Relaxed structures from a DFT study of Hg substituting for Al at the Σ5 (210)[001] symmetric tilt grain boundary in fcc Al; one Hg atom per 0.18 nm² of boundary, pulled along its normal at 0 K with the lateral lattice held, 32-site bicrystal 4.0 Å across at its narrowest with boundaries 15 Å apart

They can include metastable forms, forms that only their symmetry keeps from distorting, and reference structures, such as a clean host or a free molecule. Many lattices were held, and may come from another functional. Learned potentials proposed many of the starting structures, and made any amorphous part.

A periodic cell (30 Al and 2 Hg atoms), relaxed in r2SCAN with the lattice held, which leaves a compressive stress of 3.3 GPa along z:
32
Lattice="3.9887 0 0 -1.9943 4.4595 0 0 0 29.5203" pbc="T T T"
Hg 1.996 1.064 0.007
Al 1.999 3.663 1.318
Al 0.005 1.854 2.131
Al 2 0.063 2.988
Al 1.999 2.712 3.897
Al 0.005 0.929 4.756
Al 0.006 3.597 5.628
Al 1.999 1.799 6.503
Al 0.004 0.003 7.387
Al 0.003 2.666 8.272
Al 1.996 0.867 9.146
Al 1.997 3.535 10.018
Al 0.002 1.752 10.877
Al 0.002 4.402 11.787
Al 1.996 2.61 12.643
Al 0.002 0.801 13.457
Hg -0.007 3.398 14.768
Al -0.009 0.8 16.078
Al 1.986 2.609 16.891
Al -0.009 4.401 17.748
Al -0.009 1.751 18.657
Al 1.985 3.534 19.516
Al 1.985 0.866 20.388
Al -0.008 2.665 21.263
Al 3.981 0.001 22.147
Al 1.988 1.797 23.032
Al -0.006 3.596 23.907
Al -0.006 0.928 24.779
Al 1.988 2.711 25.637
Al 1.988 0.061 26.547
Al -0.005 1.853 27.404
Al 1.989 3.661 28.217

A periodic cell (30 Al and 2 Hg atoms), relaxed in r2SCAN with the lattice held, which leaves a tensile stress of 0.5 GPa along z:
32
Lattice="3.9887 0 0 -1.9943 4.4595 0 0 0 30.4059" pbc="T T T"
Hg 2.01 1.035 0.005
Al 1.996 3.63 1.36
Al 0.002 1.811 2.241
Al 1.994 0.02 3.11
Al 1.995 2.685 4.027
Al 0.001 0.908 4.922
Al 0.001 3.583 5.808
Al 1.995 1.792 6.697
Al 0 0.001 7.608
Al -0.001 2.67 8.519
Al 1.993 0.878 9.407
Al 1.993 3.553 10.295
Al -0.001 1.776 11.189
Al -0.001 4.442 12.106
Al 1.993 2.65 12.975
Al -0.002 0.83 13.857
Hg -0.005 3.422 15.211
Al -0.008 0.824 16.563
Al 1.987 2.643 17.445
Al -0.007 4.435 18.313
Al -0.006 1.769 19.23
Al 1.988 3.547 20.125
Al 1.989 0.872 21.012
Al -0.005 2.664 21.901
Al 1.99 4.456 22.811
Al 1.991 1.787 23.722
Al -0.003 3.58 24.611
Al -0.002 0.904 25.498
Al 1.993 2.682 26.392
Al 1.992 0.016 27.309
Al 0 1.809 28.177
Al 1.995 3.628 29.06

A periodic cell (30 Al and 2 Hg atoms), relaxed in r2SCAN with the lattice held, which leaves a tensile stress of 3.3 GPa along z:
32
Lattice="3.9887 0 0 -1.9943 4.4595 0 0 0 31.2915" pbc="T T T"
Hg 2.012 1.038 0.005
Al 2.004 3.629 1.41
Al 0.008 1.799 2.359
Al 2.001 0.004 3.241
Al 2.002 2.682 4.165
Al 0.007 0.908 5.089
Al 0.007 3.587 5.992
Al 2.002 1.801 6.896
Al 0.008 0.01 7.827
Al 0.009 2.68 8.76
Al 2.004 0.893 9.664
Al 2.004 3.572 10.566
Al 0.01 1.798 11.49
Al 2.004 0.016 12.414
Al 2.002 2.68 13.297
Al 0.006 0.851 14.244
Hg -0.009 3.434 15.649
Al -0.013 0.842 17.056
Al 1.983 2.671 18.004
Al 1.983 0.006 18.888
Al -0.01 1.788 19.81
Al 1.984 3.563 20.734
Al 1.985 0.884 21.637
Al -0.009 2.671 22.541
Al 3.979 0.002 23.473
Al 1.984 1.792 24.406
Al -0.01 3.579 25.309
Al -0.01 0.9 26.213
Al 1.985 2.675 27.134
Al -0.01 4.457 28.059
Al -0.008 1.793 28.942
Al 1.989 3.623 29.89

A periodic cell (30 Al and 2 Hg atoms), relaxed in r2SCAN with the lattice held, which leaves a tensile stress of 5.4 GPa along z:
32
Lattice="3.9887 0 0 -1.9943 4.4595 0 0 0 32.1771" pbc="T T T"
Hg 2.005 1.044 0.002
Al 2.01 3.631 1.476
Al 0.012 1.793 2.486
Al 0.013 4.453 3.385
Al 2.006 2.679 4.317
Al 0.011 0.906 5.262
Al 0.011 3.588 6.18
Al 2.005 1.803 7.098
Al 0.012 0.011 8.046
Al 0.013 2.679 8.995
Al 2.007 0.893 9.913
Al 2.007 3.575 10.83
Al 0.012 1.803 11.776
Al 2.006 0.03 12.71
Al 2.004 2.689 13.606
Al 0.007 0.851 14.618
Hg -0.01 3.429 16.086
Al -0.013 0.845 17.564
Al 1.984 2.683 18.578
Al 1.984 0.023 19.474
Al -0.009 1.796 20.407
Al 1.985 3.569 21.352
Al 1.986 0.887 22.27
Al -0.008 2.672 23.187
Al 3.98 0.005 24.136
Al 1.985 1.797 25.084
Al -0.009 3.583 26.003
Al -0.008 0.9 26.919
Al 1.987 2.672 27.865
Al -0.007 4.445 28.797
Al -0.006 1.786 29.695
Al 1.992 3.624 30.706

A periodic cell (30 Al and 2 Hg atoms), relaxed in r2SCAN with the lattice held, which leaves a tensile stress of 6.2 GPa along z:
32
Lattice="3.9887 0 0 -1.9943 4.4595 0 0 0 32.6199" pbc="T T T"
Al 2.009 3.655 1.51
Al 0.011 1.814 2.55
Al 2.005 0.012 3.456
Al 2.005 2.7 4.393
Al 0.011 0.929 5.348
Al 0.011 3.611 6.272
Al 2.006 1.824 7.197
Al 0.013 0.03 8.152
Al 0.014 2.696 9.107
Al 2.008 0.909 10.032
Al 2.01 3.591 10.956
Al 0.015 1.82 11.91
Al 2.01 0.049 12.848
Al 2.009 2.705 13.755
Al 0.012 0.862 14.791
Hg -0.018 3.422 16.307
Al -0.005 0.825 17.818
Al 1.993 2.665 18.859
Al 1.992 0.008 19.765
Al -0.001 1.78 20.703
Al 1.992 3.551 21.658
Al 1.992 0.869 22.582
Al -0.003 2.656 23.507
Al 1.991 4.45 24.462
Al 1.99 1.785 25.417
Al -0.004 3.572 26.343
Al -0.005 0.89 27.266
Al 1.99 2.662 28.221
Al -0.005 4.434 29.159
Al -0.003 1.779 30.065
Al 1.996 3.623 31.102
Hg 2.041 1.062 32.615

A periodic cell (30 Al and 2 Hg atoms), relaxed in r2SCAN with the lattice held, which leaves a tensile stress of 6.6 GPa along z:
32
Lattice="3.9887 0 0 -1.9943 4.4595 0 0 0 32.8413" pbc="T T T"
Hg 2.021 1.06 0.004
Al 2.004 3.645 1.535
Al 0.007 1.803 2.582
Al 2.002 0 3.495
Al 2.001 2.69 4.434
Al 0.007 0.919 5.394
Al 0.007 3.601 6.32
Al 2.002 1.815 7.248
Al 0.008 0.02 8.206
Al 0.009 2.684 9.165
Al 2.003 0.897 10.092
Al 2.004 3.579 11.019
Al 0.009 1.808 11.978
Al 2.003 0.037 12.918
Al 2.003 2.692 13.831
Al 0.004 0.848 14.875
Hg -0.018 3.406 16.413
Al -0.004 0.822 17.951
Al 1.992 2.666 19.002
Al 1.992 0.01 19.911
Al -0.002 1.78 20.852
Al 1.992 3.552 21.811
Al 1.992 0.869 22.739
Al -0.004 2.657 23.665
Al 1.991 4.452 24.624
Al 1.989 1.788 25.582
Al -0.005 3.575 26.511
Al -0.005 0.893 27.436
Al 1.989 2.663 28.397
Al -0.006 4.435 29.334
Al -0.005 1.779 30.249
Al 1.992 3.622 31.292

A periodic cell (30 Al and 2 Hg atoms), relaxed in PBEsol with the lattice held, which leaves a compressive stress of 2.1 GPa along z:
32
Lattice="4.0162 0 0 -2.0081 4.4903 0 0 0 29.7243" pbc="T T T"
Hg 2.014 1.04 -0.002
Al 2.003 3.673 1.308
Al -0.004 1.857 2.09
Al 2.003 0.06 2.982
Al 2.004 2.723 3.903
Al -0.005 0.932 4.767
Al -0.005 3.619 5.652
Al 2.002 1.809 6.535
Al 4.009 0.003 7.429
Al -0.008 2.688 8.324
Al 1.999 0.878 9.207
Al 1.999 3.564 10.092
Al -0.009 1.774 10.956
Al -0.009 4.437 11.876
Al 1.999 2.638 12.769
Al -0.009 0.821 13.551
Hg -0.008 3.444 14.861
Al -0.002 0.811 16.17
Al 2.005 2.627 16.952
Al -0.002 4.425 17.845
Al -0.002 1.762 18.765
Al 2.008 3.552 19.629
Al 2.008 0.865 20.514
Al 0.001 2.676 21.397
Al 2.01 4.481 22.291
Al 2.012 1.797 23.186
Al 0.005 3.607 24.069
Al 0.006 0.92 24.954
Al 2.014 2.711 25.818
Al 2.015 0.047 26.738
Al 0.007 1.846 27.631
Al 2.016 3.663 28.413

A periodic cell (30 Al and 2 Hg atoms), relaxed in PBEsol with the lattice held, which leaves a tensile stress of 1.1 GPa along z:
32
Lattice="4.0162 0 0 -2.0081 4.4903 0 0 0 30.616" pbc="T T T"
Hg 2.01 1.022 -0.001
Al 2.006 3.643 1.347
Al -0.002 1.817 2.196
Al 2.005 0.019 3.1
Al 2.006 2.698 4.03
Al -0.003 0.911 4.931
Al -0.003 3.605 5.832
Al 2.005 1.8 6.731
Al 2.004 4.488 7.653
Al -0.004 2.686 8.574
Al 2.004 0.881 9.473
Al 2.003 3.575 10.374
Al -0.005 1.788 11.276
Al -0.005 4.467 12.205
Al 2.002 2.67 13.109
Al -0.006 0.844 13.958
Hg -0.015 3.468 15.307
Al -0.019 0.842 16.654
Al 1.99 2.668 17.505
Al -0.018 4.466 18.408
Al -0.017 1.787 19.337
Al 1.991 3.575 20.239
Al 1.992 0.882 21.14
Al -0.016 2.687 22.039
Al 1.994 4.49 22.961
Al 1.995 1.802 23.882
Al -0.013 3.607 24.781
Al -0.012 0.914 25.682
Al 1.997 2.702 26.584
Al 1.996 0.023 27.513
Al -0.01 1.821 28.417
Al 1.999 3.648 29.267

A periodic cell (30 Al and 2 Hg atoms), relaxed in PBEsol with the lattice held, which leaves a tensile stress of 3.6 GPa along z:
32
Lattice="4.0162 0 0 -2.0081 4.4903 0 0 0 31.5077" pbc="T T T"
Hg 2.005 1.008 0.003
Al 2 3.625 1.393
Al -0.01 1.792 2.312
Al -0.011 4.482 3.225
Al 1.998 2.684 4.166
Al -0.011 0.898 5.098
Al -0.011 3.595 6.016
Al 1.997 1.796 6.933
Al 1.998 4.484 7.878
Al -0.009 2.683 8.823
Al 1.999 0.883 9.739
Al 1.999 3.58 10.659
Al -0.009 1.795 11.59
Al -0.008 4.487 12.531
Al 1.998 2.686 13.445
Al -0.012 0.853 14.364
Hg -0.031 3.475 15.756
Al -0.015 0.855 17.146
Al 1.995 2.69 18.066
Al 1.997 0 18.979
Al -0.012 1.8 19.92
Al 1.997 3.586 20.852
Al 1.997 0.889 21.77
Al -0.011 2.689 22.687
Al 4.005 0.002 23.633
Al 1.997 1.804 24.577
Al -0.011 3.604 25.494
Al -0.011 0.907 26.412
Al 1.997 2.693 27.345
Al 1.997 0.001 28.284
Al -0.011 1.8 29.199
Al 2 3.634 30.118

A periodic cell (30 Al and 2 Hg atoms), relaxed in PBEsol with the lattice held, which leaves a tensile stress of 5.5 GPa along z:
32
Lattice="4.0162 0 0 -2.0081 4.4903 0 0 0 32.3994" pbc="T T T"
Al 1.994 3.63 1.434
Al -0.017 1.788 2.416
Al -0.018 4.473 3.343
Al 1.991 2.682 4.299
Al -0.017 0.896 5.259
Al -0.016 3.595 6.194
Al 1.992 1.795 7.13
Al 1.993 4.48 8.094
Al -0.015 2.676 9.06
Al 1.994 0.876 9.996
Al 1.994 3.574 10.93
Al -0.013 1.788 11.89
Al -0.014 4.487 12.847
Al 1.994 2.682 13.773
Al -0.016 0.841 14.757
Hg -0.023 3.466 16.193
Al -0.01 0.847 17.633
Al 2.001 2.689 18.616
Al 2.001 0.005 19.542
Al -0.007 1.795 20.499
Al 2.001 3.582 21.459
Al 2 0.884 22.394
Al -0.008 2.683 23.33
Al 1.999 4.488 24.295
Al 1.997 1.803 25.26
Al -0.011 3.603 26.196
Al -0.012 0.905 27.131
Al 1.996 2.691 28.091
Al -0.012 4.482 29.047
Al -0.012 1.797 29.973
Al 1.999 3.639 30.958
Hg 2.017 1.012 32.392

A periodic cell (30 Al and 2 Hg atoms), relaxed in PBEsol with the lattice held, which leaves a tensile stress of 7.0 GPa along z:
32
Lattice="4.0162 0 0 -2.0081 4.4903 0 0 0 33.2912" pbc="T T T"
Hg 2.016 1.026 -0.002
Al 2.002 3.656 1.48
Al -0.009 1.808 2.525
Al -0.008 4.484 3.468
Al 2 2.698 4.443
Al -0.007 0.911 5.425
Al -0.007 3.608 6.379
Al 2.001 1.805 7.333
Al 2.002 4.487 8.314
Al -0.006 2.679 9.297
Al 2.002 0.877 10.25
Al 2.002 3.574 11.204
Al -0.006 1.787 12.186
Al 2.002 0 13.162
Al 2.003 2.676 14.104
Al -0.007 0.828 15.148
Hg -0.01 3.455 16.637
Al -0.01 0.827 18.126
Al 2 2.674 19.17
Al -0.01 4.488 20.112
Al -0.01 1.784 21.088
Al 1.998 3.571 22.07
Al 1.997 0.873 23.023
Al -0.011 2.676 23.976
Al 1.997 4.484 24.959
Al 1.996 1.802 25.941
Al -0.012 3.605 26.894
Al -0.013 0.907 27.848
Al 1.995 2.694 28.83
Al -0.014 4.481 29.805
Al -0.014 1.805 30.749
Al 1.997 3.653 31.79

A periodic cell (30 Al and 2 Hg atoms), relaxed in PBEsol with the lattice held, which leaves a tensile stress of 7.8 GPa along z:
32
Lattice="4.0162 0 0 -2.0081 4.4903 0 0 0 34.1829" pbc="T T T"
Al 2.007 3.677 1.537
Al -0.003 1.824 2.641
Al 2.006 0.003 3.603
Al 2.007 2.705 4.594
Al -0.001 0.916 5.595
Al -0.002 3.612 6.572
Al 2.007 1.808 7.539
Al 4.014 0 8.534
Al -0.003 2.683 9.527
Al 2.006 0.878 10.495
Al 2.005 3.575 11.471
Al -0.004 1.785 12.472
Al -0.004 4.488 13.465
Al 2.005 2.667 14.423
Al -0.005 0.814 15.526
Hg -0.01 3.436 17.068
Al -0.012 0.799 18.628
Al 1.998 2.651 19.731
Al -0.013 4.472 20.693
Al -0.012 1.769 21.684
Al 1.996 3.558 22.684
Al 1.996 0.862 23.661
Al -0.013 2.666 24.627
Al 1.996 4.473 25.621
Al 1.997 1.79 26.615
Al -0.011 3.594 27.583
Al -0.012 0.897 28.558
Al 1.996 2.687 29.56
Al -0.013 4.474 30.552
Al -0.013 1.805 31.511
Al 1.998 3.658 32.612
Hg 2.032 1.041 34.169

A periodic cell (30 Al and 2 Hg atoms), relaxed in PBEsol with the lattice held, which leaves a tensile stress of 8.2 GPa along z:
32
Lattice="4.0162 0 0 -2.0081 4.4903 0 0 0 34.6288" pbc="T T T"
Al 2.016 3.677 1.58
Al 0.009 1.825 2.71
Al 2.019 0.002 3.678
Al 2.019 2.703 4.677
Al 0.01 0.912 5.688
Al 0.009 3.607 6.675
Al 2.018 1.804 7.649
Al -1.999 4.487 8.646
Al 0.01 2.68 9.645
Al 2.019 0.875 10.62
Al 2.02 3.57 11.607
Al 0.011 1.779 12.616
Al 0.012 4.48 13.613
Al 2.02 2.657 14.583
Al 0.009 0.803 15.711
Hg -0.024 3.431 17.297
Al -0.023 0.8 18.896
Al 1.986 2.651 20.023
Al -0.025 4.474 20.992
Al -0.024 1.773 21.99
Al 1.985 3.563 23
Al 1.986 0.867 23.985
Al -0.022 2.67 24.961
Al 1.987 4.477 25.958
Al 1.988 1.793 26.957
Al -0.02 3.597 27.932
Al -0.019 0.902 28.919
Al 1.99 2.691 29.929
Al -0.017 4.48 30.926
Al -0.017 1.812 31.895
Al 1.994 3.665 33.022
Hg 2.021 1.044 34.621

A periodic cell (30 Al and 2 Hg atoms), relaxed in PBEsol with the lattice held, which leaves a tensile stress of 8.3 GPa along z:
32
Lattice="4.0162 0 0 -2.0081 4.4903 0 0 0 34.8517" pbc="T T T"
Al 2.02 3.685 1.626
Al 0.01 1.839 2.755
Al 2.02 0.018 3.733
Al 2.02 2.719 4.727
Al 0.011 0.931 5.74
Al 0.011 3.626 6.729
Al 2.019 1.822 7.707
Al 0.01 0.016 8.706
Al 0.01 2.7 9.705
Al 2.018 0.896 10.684
Al 2.018 3.591 11.672
Al 0.009 1.803 12.684
Al 2.018 0.015 13.681
Al 2.018 2.683 14.655
Al 0.009 0.832 15.783
Hg -0.02 3.439 17.416
Al -0.023 0.782 19.05
Al 1.986 2.63 20.18
Al -0.023 4.451 21.157
Al -0.024 1.748 22.152
Al 1.986 3.535 23.164
Al 1.986 0.84 24.153
Al -0.023 2.643 25.13
Al 1.986 4.45 26.13
Al 1.987 1.767 27.128
Al -0.022 3.571 28.109
Al -0.021 0.876 29.096
Al 1.987 2.664 30.108
Al -0.021 4.453 31.105
Al -0.022 1.784 32.079
Al 1.988 3.635 33.206
Hg 2.015 1.026 34.838

A periodic cell (30 Al and 2 Hg atoms), relaxed in RPBE with the lattice held, which leaves a compressive stress of 2.7 GPa along z:
32
Lattice="4.063 0 0 -2.0315 4.5425 0 0 0 30.0702" pbc="T T T"
Hg 2.034 1.056 0.002
Al 2.017 3.715 1.341
Al -0.013 1.876 2.168
Al 2.016 0.052 3.045
Al 2.018 2.749 3.97
Al -0.014 0.935 4.847
Al -0.014 3.653 5.732
Al 2.017 1.823 6.621
Al 2.017 4.536 7.521
Al -0.015 2.708 8.422
Al 2.016 0.877 9.31
Al 2.016 3.596 10.196
Al -0.016 1.782 11.073
Al -0.015 4.479 11.998
Al 2.017 2.656 12.875
Al -0.015 0.817 13.702
Hg -0.012 3.477 15.039
Al 0.002 0.817 16.376
Al 2.033 2.656 17.202
Al 0.004 4.481 18.081
Al 0.003 1.784 19.005
Al 2.036 3.597 19.882
Al 2.036 0.879 20.767
Al 0.006 2.71 21.656
Al -2.025 4.538 22.556
Al 2.04 1.824 23.457
Al 0.01 3.655 24.345
Al 0.01 0.936 25.231
Al 2.042 2.749 26.107
Al 2.044 0.052 27.033
Al 0.011 1.876 27.909
Al 2.043 3.715 28.736

A periodic cell (30 Al and 2 Hg atoms), relaxed in RPBE with the lattice held, which leaves a tensile stress of 0.2 GPa along z:
32
Lattice="4.063 0 0 -2.0315 4.5425 0 0 0 30.9723" pbc="T T T"
Hg 2.032 1.029 0.003
Al 2.023 3.684 1.386
Al -0.009 1.837 2.281
Al 2.02 0.014 3.168
Al 2.02 2.727 4.103
Al -0.012 0.918 5.016
Al -0.013 3.644 5.918
Al 2.017 1.819 6.821
Al 2.016 4.537 7.747
Al -0.017 2.712 8.673
Al 2.014 0.887 9.576
Al 2.013 3.613 10.478
Al -0.018 1.803 11.39
Al -0.019 4.515 12.325
Al 2.013 2.692 13.212
Al -0.02 0.844 14.107
Hg -0.013 3.498 15.49
Al -0.002 0.841 16.872
Al 2.031 2.688 17.769
Al 0 4.511 18.654
Al 0.001 1.799 19.59
Al 2.033 3.609 20.503
Al 2.034 0.883 21.404
Al 0.003 2.708 22.307
Al -2.027 4.534 23.233
Al 2.037 1.817 24.159
Al 0.007 3.642 25.062
Al 0.008 0.917 25.963
Al 2.04 2.726 26.876
Al 2.041 0.014 27.81
Al 0.008 1.837 28.698
Al 2.041 3.685 29.593

A periodic cell (30 Al and 2 Hg atoms), relaxed in RPBE with the lattice held, which leaves a tensile stress of 2.4 GPa along z:
32
Lattice="4.063 0 0 -2.0315 4.5425 0 0 0 31.8744" pbc="T T T"
Hg 2.049 1.009 -0.002
Al 2.03 3.658 1.437
Al -0.003 1.805 2.399
Al -0.005 4.523 3.295
Al 2.027 2.706 4.241
Al -0.006 0.899 5.182
Al -0.006 3.629 6.1
Al 2.025 1.809 7.019
Al 2.025 4.526 7.968
Al -0.007 2.7 8.917
Al 2.024 0.88 9.837
Al 2.024 3.61 10.755
Al -0.008 1.803 11.696
Al -0.009 4.527 12.642
Al 2.024 2.706 13.538
Al -0.01 0.854 14.498
Hg -0.005 3.513 15.938
Al -0.001 0.861 17.374
Al 2.033 2.713 18.336
Al 0.002 4.537 19.231
Al 0.002 1.812 20.178
Al 2.034 3.619 21.119
Al 2.035 0.89 22.037
Al 0.004 2.711 22.956
Al -2.028 4.536 23.905
Al 2.034 1.819 24.854
Al 0.002 3.64 25.774
Al 0.003 0.91 26.691
Al 2.035 2.718 27.632
Al 0.004 4.535 28.579
Al 0.005 1.815 29.475
Al 2.039 3.667 30.437

A periodic cell (30 Al and 2 Hg atoms), relaxed in RPBE with the lattice held, which leaves a tensile stress of 4.2 GPa along z:
32
Lattice="4.063 0 0 -2.0315 4.5425 0 0 0 32.7765" pbc="T T T"
Hg 2.047 1.012 -0.002
Al 2.032 3.662 1.512
Al -0.001 1.804 2.53
Al -0.001 4.52 3.44
Al 2.03 2.711 4.397
Al -0.001 0.906 5.359
Al -0.001 3.637 6.292
Al 2.031 1.817 7.228
Al 2.032 4.531 8.194
Al 0.002 2.702 9.161
Al 2.034 0.882 10.097
Al 2.034 3.613 11.029
Al 0.003 1.808 11.992
Al 0.002 4.542 12.949
Al 2.035 2.716 13.859
Al 0.001 0.858 14.877
Hg 0.003 3.513 16.39
Al -0.009 0.861 17.9
Al 2.025 2.718 18.918
Al 2.023 0.001 19.827
Al -0.007 1.809 20.785
Al 2.025 3.615 21.747
Al 2.025 0.883 22.68
Al -0.006 2.704 23.616
Al 2.025 4.532 24.582
Al 2.024 1.819 25.549
Al -0.007 3.639 26.485
Al -0.008 0.908 27.417
Al 2.025 2.713 28.38
Al -0.007 4.523 29.337
Al -0.007 1.807 30.246
Al 2.028 3.665 31.266

A periodic cell (30 Al and 2 Hg atoms), relaxed in RPBE with the lattice held, which leaves a tensile stress of 5.2 GPa along z:
32
Lattice="4.063 0 0 -2.0315 4.5425 0 0 0 33.6786" pbc="T T T"
Hg 2.035 0.999 -0.002
Al 2.034 3.656 1.634
Al 0.001 1.801 2.676
Al 0.004 4.517 3.607
Al 2.034 2.714 4.568
Al 0.003 0.913 5.545
Al 0.003 3.645 6.489
Al 2.034 1.825 7.436
Al -2.028 4.535 8.415
Al 0.004 2.703 9.393
Al 2.035 0.882 10.342
Al 2.036 3.615 11.285
Al 0.005 1.813 12.261
Al 2.037 0.01 13.223
Al 2.038 2.726 14.155
Al 0.003 0.872 15.196
Hg -0.017 3.531 16.838
Al -0.014 0.874 18.479
Al 2.018 2.729 19.519
Al 2.016 0.013 20.453
Al -0.014 1.817 21.412
Al 2.018 3.618 22.389
Al 2.018 0.886 23.333
Al -0.014 2.706 24.28
Al 2.018 4.538 25.259
Al 2.017 1.827 26.236
Al -0.015 3.647 27.185
Al -0.015 0.915 28.128
Al 2.016 2.716 29.105
Al -0.016 4.519 30.066
Al -0.017 1.803 30.997
Al 2.018 3.658 32.039

A periodic cell (30 Al and 2 Hg atoms), relaxed in RPBE with the lattice held, which leaves a tensile stress of 5.2 GPa along z:
32
Lattice="4.063 0 0 -2.0315 4.5425 0 0 0 33.9041" pbc="T T T"
Al 2.023 3.643 1.708
Al -0.01 1.793 2.73
Al -0.008 4.513 3.677
Al 2.022 2.71 4.629
Al -0.009 0.913 5.607
Al -0.008 3.644 6.551
Al 2.024 1.825 7.5
Al 2.025 4.534 8.475
Al -0.005 2.7 9.455
Al 2.027 0.879 10.405
Al 2.028 3.61 11.347
Al -0.003 1.811 12.323
Al 2.028 0.009 13.28
Al 2.03 2.729 14.222
Al -0.005 0.879 15.245
Hg -0.015 3.535 16.949
Al 0.002 0.875 18.651
Al 2.038 2.725 19.675
Al 2.036 0.006 20.614
Al 0.005 1.809 21.573
Al 2.035 3.608 22.552
Al 2.034 0.876 23.489
Al 0.002 2.697 24.442
Al 2.033 4.53 25.419
Al 2.032 1.821 26.396
Al 0.001 3.64 27.346
Al 0 0.909 28.286
Al 2.03 2.706 29.266
Al -0.001 4.509 30.221
Al -0.004 1.789 31.164
Al 2.028 3.639 32.185
Hg 2.011 0.982 33.899
